Relaxed structures: Cs2NiH4

Films of Cs2NiH4 with (100) faces were cut to different thicknesses. Each has the bulk's composition, and bare surfaces. Indices refer to the conventional cell of the ordered crystal (I4/mmm). The in-plane lattice was held at the bulk's, and all atoms relaxed.

Cs2NiH4 (I4/mmm), relaxed in r2SCAN (VASP):
{"group": "I4/mmm", "cell": {"a": 6.196, "c": 8.423}, "sites": [["Cs", "4d", 0, 0.5, 0.25], ["H", "8h", 0.1743, 0.1743, 0], ["Ni", "2a", 0, 0, 0]]}

Cs2NiH4 (I4/mmm), relaxed in LDA (SIESTA):
{"group": "I4/mmm", "cell": {"a": 5.878, "c": 8.186}, "sites": [["Cs", "4d", 0, 0.5, 0.25], ["H", "8h", 0.1819, 0.1819, 0], ["Ni", "2a", 0, 0, 0]]}

The (100) surface of Cs2NiH4 (I4/mmm), 6.1 Å film, relaxed in HSE06 (VASP):
14
Lattice="6.278 0 0 0 8.3376 0 0 0 18.2057" pbc="T T F"
H 2.116 4.169 6.794
H 4.162 4.169 6.794
Cs 0 2.229 7.535
Cs 0 6.109 7.535
Ni 3.139 4.169 7.91
H 1.997 4.169 8.98
H 4.281 4.169 8.98
H 1.142 0 9.226
H 5.136 0 9.226
Ni 0 0 10.296
Cs 3.139 1.94 10.671
Cs 3.139 6.397 10.671
H 1.023 0 11.411
H 5.255 0 11.411

The (100) surface of Cs2NiH4 (I4/mmm), 6.1 Å film, relaxed in PBEsol (VASP):
14
Lattice="6.0947 0 0 0 8.2945 0 0 0 18.2057" pbc="T T F"
H 2.068 4.147 6.831
H 4.027 4.147 6.831
Cs 0 2.217 7.583
Cs 0 6.078 7.583
Ni 3.047 4.147 7.971
H 1.896 4.147 9.01
H 4.199 4.147 9.01
H 1.152 0 9.195
H 4.943 0 9.195
Ni 0 0 10.235
Cs 3.047 1.931 10.623
Cs 3.047 6.364 10.623
H 0.98 0 11.374
H 5.115 0 11.374

The (100) surface of Cs2NiH4 (I4/mmm), 6.1 Å film, relaxed in r2SCAN (VASP):
14
Lattice="6.1965 0 0 0 8.4228 0 0 0 18.2057" pbc="T T F"
H 2.093 4.211 6.803
H 4.104 4.211 6.803
Cs 0 2.244 7.545
Cs 0 6.179 7.545
Ni 3.098 4.211 7.922
H 1.96 4.211 8.976
H 4.237 4.211 8.976
H 1.139 0 9.23
H 5.058 0 9.23
Ni 0 0 10.284
Cs 3.098 1.968 10.661
Cs 3.098 6.455 10.661
H 1.006 0 11.403
H 5.191 0 11.403

The (100) surface of Cs2NiH4 (I4/mmm), 6.1 Å film, relaxed in LDA (SIESTA):
14
Lattice="5.8798 0 0 0 8.183 0 0 0 18.2057" pbc="T T F"
H 2.002 4.092 6.894
H 3.878 4.092 6.894
Cs 0 2.185 7.625
Cs 0 5.998 7.625
Ni 2.94 4.092 8.047
H 1.155 0 9.141
H 4.725 0 9.141
H 1.785 4.092 9.064
H 4.095 4.092 9.064
Ni 0 0 10.159
Cs 2.94 1.907 10.581
Cs 2.94 6.276 10.581
H 0.938 0 11.311
H 4.942 0 11.311

The (100) surface of Cs2NiH4 (I4/mmm), 9.1 Å film, relaxed in HSE06 (VASP):
21
Lattice="6.278 0 0 0 8.3376 0 0 0 21.253" pbc="T T F"
H 2.094 4.169 6.563
H 4.184 4.169 6.563
Cs 0 2.216 7.532
Cs 0 6.121 7.532
Ni 3.139 4.169 7.667
H 2.005 4.169 8.738
H 4.273 4.169 8.738
H 1.08 0 9.527
H 5.198 0 9.527
Ni 0 0 10.626
Cs 3.139 2.069 10.626
Cs 3.139 6.269 10.626
H 1.08 0 11.726
H 5.198 0 11.726
H 2.005 4.169 12.515
H 4.273 4.169 12.515
Ni 3.139 4.169 13.586
Cs 0 2.216 13.721
Cs 0 6.121 13.721
H 2.094 4.169 14.69
H 4.184 4.169 14.69

The (100) surface of Cs2NiH4 (I4/mmm), 9.1 Å film, relaxed in PBEsol (VASP):
21
Lattice="6.0947 0 0 0 8.2945 0 0 0 21.253" pbc="T T F"
H 2.038 4.147 6.636
H 4.056 4.147 6.636
Cs 0 2.196 7.624
Cs 0 6.099 7.624
Ni 3.047 4.147 7.758
H 1.911 4.147 8.808
H 4.183 4.147 8.808
H 1.071 0 9.537
H 5.023 0 9.537
Ni 0 0 10.626
Cs 3.047 2.06 10.626
Cs 3.047 6.235 10.626
H 1.071 0 11.716
H 5.023 0 11.716
H 1.911 4.147 12.445
H 4.183 4.147 12.445
Ni 3.047 4.147 13.495
Cs 0 2.196 13.629
Cs 0 6.099 13.629
H 2.038 4.147 14.617
H 4.056 4.147 14.617

The (100) surface of Cs2NiH4 (I4/mmm), 9.1 Å film, relaxed in r2SCAN (VASP):
21
Lattice="6.1965 0 0 0 8.4228 0 0 0 21.253" pbc="T T F"
H 2.069 4.211 6.583
H 4.127 4.211 6.583
Cs 0 2.226 7.561
Cs 0 6.197 7.561
Ni 3.098 4.211 7.689
H 1.971 4.211 8.748
H 4.225 4.211 8.748
H 1.073 0 9.537
H 5.123 0 9.537
Ni 0 0 10.626
Cs 3.098 2.095 10.626
Cs 3.098 6.328 10.626
H 1.073 0 11.716
H 5.123 0 11.716
H 1.971 4.211 12.505
H 4.225 4.211 12.505
Ni 3.098 4.211 13.564
Cs 0 2.226 13.692
Cs 0 6.197 13.692
H 2.069 4.211 14.67
H 4.127 4.211 14.67

The (100) surface of Cs2NiH4 (I4/mmm), 9.1 Å film, relaxed in LDA (SIESTA):
21
Lattice="5.8798 0 0 0 8.183 0 0 0 21.253" pbc="T T F"
H 1.967 4.092 6.757
H 3.913 4.092 6.757
Cs 0 2.158 7.738
Cs 0 6.025 7.738
Ni 2.94 4.092 7.89
H 1.807 4.092 8.924
H 4.073 4.092 8.924
H 1.061 0 9.546
H 4.819 0 9.546
Ni 0 0 10.626
Cs 2.94 2.022 10.626
Cs 2.94 6.161 10.626
H 1.061 0 11.707
H 4.819 0 11.707
H 1.807 4.092 12.329
H 4.073 4.092 12.329
Ni 2.94 4.092 13.363
Cs 0 2.158 13.515
Cs 0 6.025 13.515
H 1.967 4.092 14.496
H 3.913 4.092 14.496

The (100) surface of Cs2NiH4 (I4/mmm), 12.2 Å film, relaxed in HSE06 (VASP):
28
Lattice="6.278 0 0 0 8.3376 0 0 0 24.3003" pbc="T T F"
H 2.103 4.169 6.582
H 4.175 4.169 6.582
Cs 0 2.218 7.471
Cs 0 6.119 7.471
Ni 3.139 4.169 7.691
H 2 4.169 8.761
H 4.278 4.169 8.761
H 1.098 0 9.349
H 5.18 0 9.349
Ni 0 0 10.434
Cs 3.139 2.078 10.641
Cs 3.139 6.259 10.641
H 1.071 0 11.532
H 5.207 0 11.532
H 2.068 4.169 12.769
H 4.21 4.169 12.769
Cs 0 2.091 13.659
Cs 0 6.247 13.659
Ni 3.139 4.169 13.866
H 2.041 4.169 14.952
H 4.237 4.169 14.952
H 1.139 0 15.54
H 5.139 0 15.54
Ni 0 0 16.61
Cs 3.139 1.95 16.83
Cs 3.139 6.387 16.83
H 1.036 0 17.718
H 5.242 0 17.718

The (100) surface of Cs2NiH4 (I4/mmm), 12.2 Å film, relaxed in PBEsol (VASP):
28
Lattice="6.0947 0 0 0 8.2945 0 0 0 24.3003" pbc="T T F"
H 2.05 4.147 6.702
H 4.045 4.147 6.702
Cs 0 2.201 7.608
Cs 0 6.094 7.608
Ni 3.047 4.147 7.83
H 1.904 4.147 8.876
H 4.191 4.147 8.876
H 1.096 0 9.405
H 4.999 0 9.405
Ni 0 0 10.475
Cs 3.047 2.068 10.688
Cs 3.047 6.227 10.688
H 1.055 0 11.57
H 5.039 0 11.57
H 1.992 4.147 12.73
H 4.103 4.147 12.73
Cs 0 2.079 13.612
Cs 0 6.215 13.612
Ni 3.047 4.147 13.825
H 1.951 4.147 14.896
H 4.143 4.147 14.896
H 1.143 0 15.425
H 4.951 0 15.425
Ni 0 0 16.47
Cs 3.047 1.947 16.693
Cs 3.047 6.348 16.693
H 0.998 0 17.599
H 5.097 0 17.599

The (100) surface of Cs2NiH4 (I4/mmm), 12.2 Å film, relaxed in r2SCAN (VASP):
28
Lattice="6.1965 0 0 0 8.4228 0 0 0 24.3003" pbc="T T F"
H 2.079 4.211 6.627
H 4.118 4.211 6.627
Cs 0 2.23 7.518
Cs 0 6.193 7.518
Ni 3.098 4.211 7.738
H 1.965 4.211 8.794
H 4.232 4.211 8.794
H 1.093 0 9.382
H 5.103 0 9.382
Ni 0 0 10.457
Cs 3.098 2.101 10.665
Cs 3.098 6.321 10.665
H 1.061 0 11.548
H 5.136 0 11.548
H 2.037 4.211 12.753
H 4.159 4.211 12.753
Cs 0 2.11 13.635
Cs 0 6.313 13.635
Ni 3.098 4.211 13.844
H 2.005 4.211 14.919
H 4.191 4.211 14.919
H 1.134 0 15.506
H 5.063 0 15.506
Ni 0 0 16.562
Cs 3.098 1.982 16.782
Cs 3.098 6.441 16.782
H 1.02 0 17.674
H 5.177 0 17.674

The (100) surface of Cs2NiH4 (I4/mmm), 12.2 Å film, relaxed in LDA (SIESTA):
28
Lattice="5.8798 0 0 0 8.183 0 0 0 24.3003" pbc="T T F"
H 1.981 4.092 6.892
H 3.899 4.092 6.892
Cs 0 2.164 7.781
Cs 0 6.019 7.781
Ni 2.94 4.092 8.033
H 1.796 4.092 9.058
H 4.084 4.092 9.058
H 1.093 0 9.478
H 4.786 0 9.478
Ni 0 0 10.534
Cs 2.94 2.032 10.762
Cs 2.94 6.151 10.762
H 1.038 0 11.623
H 4.841 0 11.623
H 1.902 4.092 12.678
H 3.978 4.092 12.678
Cs 0 2.059 13.538
Cs 0 6.124 13.538
Ni 2.94 4.092 13.767
H 1.847 4.092 14.822
H 4.033 4.092 14.822
H 1.144 0 15.242
H 4.736 0 15.242
Ni 0 0 16.267
Cs 2.94 1.928 16.519
Cs 2.94 6.255 16.519
H 0.959 0 17.409
H 4.921 0 17.409

The (100) surface of Cs2NiH4 (I4/mmm), 15.2 Å film, relaxed in HSE06 (VASP):
35
Lattice="6.278 0 0 0 8.3376 0 0 0 27.3477" pbc="T T F"
H 2.099 4.169 6.505
H 4.179 4.169 6.505
Cs 0 2.217 7.429
Cs 0 6.121 7.429
Ni 3.139 4.169 7.611
H 2.002 4.169 8.682
H 4.276 4.169 8.682
H 1.091 0 9.356
H 5.187 0 9.356
Ni 0 0 10.447
Cs 3.139 2.076 10.566
Cs 3.139 6.261 10.566
H 1.076 0 11.545
H 5.202 0 11.545
H 2.049 4.169 12.59
H 4.229 4.169 12.59
Cs 0 2.082 13.674
Ni 3.139 4.169 13.674
Cs 0 6.256 13.674
H 2.049 4.169 14.758
H 4.229 4.169 14.758
H 1.076 0 15.803
H 5.202 0 15.803
Cs 3.139 2.076 16.782
Cs 3.139 6.261 16.782
Ni 0 0 16.9
H 1.091 0 17.992
H 5.187 0 17.992
H 2.002 4.169 18.666
H 4.276 4.169 18.666
Ni 3.139 4.169 19.736
Cs 0 2.217 19.918
Cs 0 6.121 19.918
H 2.099 4.169 20.843
H 4.179 4.169 20.843

The (100) surface of Cs2NiH4 (I4/mmm), 15.2 Å film, relaxed in PBEsol (VASP):
35
Lattice="6.0947 0 0 0 8.2945 0 0 0 27.3477" pbc="T T F"
H 2.044 4.147 6.662
H 4.05 4.147 6.662
Cs 0 2.198 7.605
Cs 0 6.097 7.605
Ni 3.047 4.147 7.788
H 1.907 4.147 8.835
H 4.187 4.147 8.835
H 1.086 0 9.448
H 5.008 0 9.448
Ni 0 0 10.527
Cs 3.047 2.066 10.652
Cs 3.047 6.229 10.652
H 1.062 0 11.619
H 5.032 0 11.619
H 1.966 4.147 12.598
H 4.129 4.147 12.598
Cs 0 2.067 13.674
Ni 3.047 4.147 13.674
Cs 0 6.227 13.674
H 1.966 4.147 14.75
H 4.129 4.147 14.75
H 1.062 0 15.728
H 5.032 0 15.728
Cs 3.047 2.066 16.696
Cs 3.047 6.229 16.696
Ni 0 0 16.821
H 1.086 0 17.899
H 5.008 0 17.899
H 1.907 4.147 18.512
H 4.187 4.147 18.512
Ni 3.047 4.147 19.56
Cs 0 2.198 19.742
Cs 0 6.097 19.742
H 2.044 4.147 20.685
H 4.05 4.147 20.685

The (100) surface of Cs2NiH4 (I4/mmm), 15.2 Å film, relaxed in r2SCAN (VASP):
35
Lattice="6.1965 0 0 0 8.4228 0 0 0 27.3477" pbc="T T F"
H 2.078 4.211 6.592
H 4.118 4.211 6.592
Cs 0 2.23 7.522
Cs 0 6.193 7.522
Ni 3.098 4.211 7.703
H 1.964 4.211 8.756
H 4.233 4.211 8.756
H 1.085 0 9.419
H 5.111 0 9.419
Ni 0 0 10.499
Cs 3.098 2.095 10.622
Cs 3.098 6.328 10.622
H 1.066 0 11.588
H 5.13 0 11.588
H 2.016 4.211 12.599
H 4.181 4.211 12.599
Cs 0 2.102 13.674
Ni 3.098 4.211 13.674
Cs 0 6.32 13.674
H 2.016 4.211 14.749
H 4.181 4.211 14.749
H 1.066 0 15.759
H 5.13 0 15.759
Cs 3.098 2.095 16.725
Cs 3.098 6.328 16.725
Ni 0 0 16.849
H 1.085 0 17.928
H 5.111 0 17.928
H 1.964 4.211 18.592
H 4.233 4.211 18.592
Ni 3.098 4.211 19.645
Cs 0 2.23 19.826
Cs 0 6.193 19.826
H 2.078 4.211 20.756
H 4.118 4.211 20.756

The (100) surface of Cs2NiH4 (I4/mmm), 15.2 Å film, relaxed in LDA (SIESTA):
35
Lattice="5.8798 0 0 0 8.183 0 0 0 27.3477" pbc="T T F"
H 1.975 4.092 6.907
H 3.905 4.092 6.907
Cs 0 2.16 7.838
Cs 0 6.023 7.838
Ni 2.94 4.092 8.045
H 1.801 4.092 9.074
H 4.079 4.092 9.074
H 1.08 0 9.582
H 4.8 0 9.582
Ni 0 0 10.648
Cs 2.94 2.03 10.781
Cs 2.94 6.153 10.781
H 1.049 0 11.733
H 4.831 0 11.733
H 1.868 4.092 12.608
H 4.012 4.092 12.608
Cs 0 2.04 13.674
Ni 2.94 4.092 13.674
Cs 0 6.143 13.674
H 1.868 4.092 14.74
H 4.012 4.092 14.74
H 1.049 0 15.615
H 4.831 0 15.615
Cs 2.94 2.03 16.566
Cs 2.94 6.153 16.566
Ni 0 0 16.699
H 1.08 0 17.765
H 4.8 0 17.765
H 1.801 4.092 18.274
H 4.079 4.092 18.274
Ni 2.94 4.092 19.303
Cs 0 2.16 19.51
Cs 0 6.023 19.51
H 1.975 4.092 20.441
H 3.905 4.092 20.441
